Crystal record: Zr5Ni2Pt (P-4m2)

This crystal was modelled from Ti5Pt3 (P-4m2; itself a constructed crystal) by replacing Ti by Zr, then replacing 66.7% of the Pt by Ni in an ordered pattern.

How was it computed?
r2SCAN: meta-GGA DFT (VASP), gave the structure
PBEsol: plane-wave DFT (VASP), relaxed for itself
SevenNet-0: machine-learned potential, relaxed for itself
vdW-DF3-opt1: plane-wave DFT (Quantum ESPRESSO), at the r2SCAN geometry

Computing times, on virtual CPUs of a shared AMD EPYC server
Method | k-points | One run
r2SCAN (VASP) | 7×7×7 | not given
r2SCAN (GPAW) | 7×7×7 | 8.6 min on 8 CPUs
PBEsol (VASP) | 7×7×7 | not given
vdW-DF3-opt1 (Quantum ESPRESSO) | 7×7×7 | not given
SevenNet-0 | n/a | under 1 s on 1 CPU
PBEsol+DMFT (w2dynamics) | 6×6×6 | not given
One run is the wall time to compute the 8-atom cell from scratch, at fixed geometry with those k-points, plus any analysis of its bands, orbitals and charges, which differs between methods. DMFT's k-points and times are for primitive cells, which can have fewer atoms, and one run covers its bands and all the iterations of its loop.

The properties listed below are for a state with no moment on Ni. vdW-DF3-opt1 is a nonlocal van der Waals functional of the third generation, whose exchange and kernel were fitted together to molecular dimers. The density of states is a broadened average over interpolated bands, and can be 20% or more from the value at the Fermi level itself.

Where are the atoms?
data_Zr5Ni2Pt
_symmetry_space_group_name_H-M 'P-4m2'
_symmetry_Int_Tables_number 115
_cell_length_a 5.262
_cell_length_b 5.262
_cell_length_c 5.258
_cell_angle_alpha 90
_cell_angle_beta 90
_cell_angle_gamma 90
loop_
_atom_site_label
_atom_site_fract_x
_atom_site_fract_y
_atom_site_fract_z
Zr1 0 0 0
Zr2 0.2481 0.5 0.263
Pt1 0 0 0.5
Ni1 0.5 0 0.2197

What does the calculation predict?
Formation energy (eV/atom): r2SCAN gives −0.321, PBEsol gives −0.336, SevenNet-0 gives −0.300
Volume per atom (Å³): r2SCAN gives 18.20, PBEsol gives 17.70, SevenNet-0 gives 18.26
Bulk modulus (GPa): SevenNet-0 gives 117
Density of states within 0.4 eV of E_F (states/eV per atom): r2SCAN gives 0.84, PBEsol gives 0.92, vdW-DF3-opt1 gives 0.95

It has no band gap in r2SCAN, and the states at the Fermi level are mainly Zr d and Ni d. Dynamical mean-field theory (PBEsol+DMFT in w2dynamics; U = 8.5 eV and J = 0.93 eV on Ni d) describes the paramagnet at 600 K. Such results depend on U and J. The paramagnet is a Fermi liquid. It has a mass enhancement of 1.1 and no large unscreened d moment.

What is known of its stability?
At 0 K, SevenNet-0 finds no imaginary vibration in a supercell of 64 atoms.